Relaxed point defects in ScVO3 (Pnma)

Each is one defect in a periodic cell, named by the atoms that it adds and removes. Nearby atoms may have rearranged, and its site needn't be the most stable one. Unless it was free, the lattice is the bulk crystal's, which may come from another functional.

One Sc vacancy (O48Sc15V16, net moment 1 μB), relaxed in r2SCAN+U:
79
Lattice="0 0 10.0704 -5.3363 7.6917 -5.0352 0 -15.3834 0" pbc="T T T"
V -5.327 -7.619 -4.932
V -5.332 -3.899 -4.925
O -4.987 -1.983 -4.323
O -5.003 5.844 -4.303
Sc -4.981 1.926 -2.653
V -2.665 -11.512 -2.513
V -2.748 -7.608 -2.518
V -2.731 -3.943 -2.531
O -2.907 -5.76 -1.838
O -3.017 1.924 -1.799
O -4.285 -0.56 -1.56
O -4.309 4.372 -1.574
O -4.27 -8.348 -1.519
O -4.328 -3.215 -1.523
O -1.603 -10.952 -0.958
O -1.647 -3.315 -0.973
O -1.589 -0.61 -0.976
O -1.662 -8.215 -0.907
Sc -3.016 -9.621 -0.145
V -5.335 -4.007 -0.123
Sc -3.046 -1.961 -0.15
V -5.333 -7.683 -0.014
Sc -2.271 -5.787 0.08
Sc -2.343 1.933 0.1
O -4.997 -1.955 0.699
O -4.995 5.744 0.716
O -3.697 -4.382 0.879
O -3.73 -7.08 0.953
O -3.748 0.617 0.971
O -3.644 3.301 0.958
O -1.026 -11.99 1.446
O -1.138 0.483 1.404
O -1.052 -4.437 1.543
O -1.034 -7.143 1.576
O -2.331 -9.646 1.807
O -2.333 -1.92 1.768
Sc -4.977 -5.733 2.393
Sc -4.993 1.92 2.396
V -2.641 -11.54 2.509
V -2.694 -7.687 2.508
V -2.695 -3.839 2.482
V -2.673 -0.007 2.507
Sc -0.366 -9.596 2.651
Sc -0.389 -1.927 2.67
O -3.032 -5.761 3.209
O -2.988 1.966 3.241
O -4.37 -3.367 3.445
O -4.359 -8.205 3.458
O -4.281 -0.622 3.458
O -4.271 4.486 3.52
O -1.602 -8.28 4.038
O -1.621 -3.231 3.988
O -1.625 -10.959 4.091
O -1.617 -0.56 4.061
O -0.356 -5.728 4.307
O -0.34 -13.344 4.486
Sc -3.041 -9.536 4.94
Sc -3.016 -2.021 4.947
V -0.01 -7.689 5.038
V -0.004 -3.835 5.047
Sc -2.309 -5.76 5.12
Sc -2.374 1.927 5.193
O -3.596 -7.268 5.763
O -3.53 -4.216 5.772
O -3.725 0.567 5.993
O -3.722 3.277 6.004
O -1.01 -12.014 6.613
O -1.049 -7.119 6.598
O -0.975 -4.406 6.613
O -1.07 0.625 6.58
O -2.337 -9.563 6.859
O -2.316 -1.956 6.85
Sc -0.369 -9.668 7.628
V -2.655 -0.014 7.558
Sc -0.371 -1.938 7.706
O -0.325 -13.463 9.388
O -0.308 -5.774 9.355
V -0.003 -7.721 10.05
V -0.006 -3.824 10.061
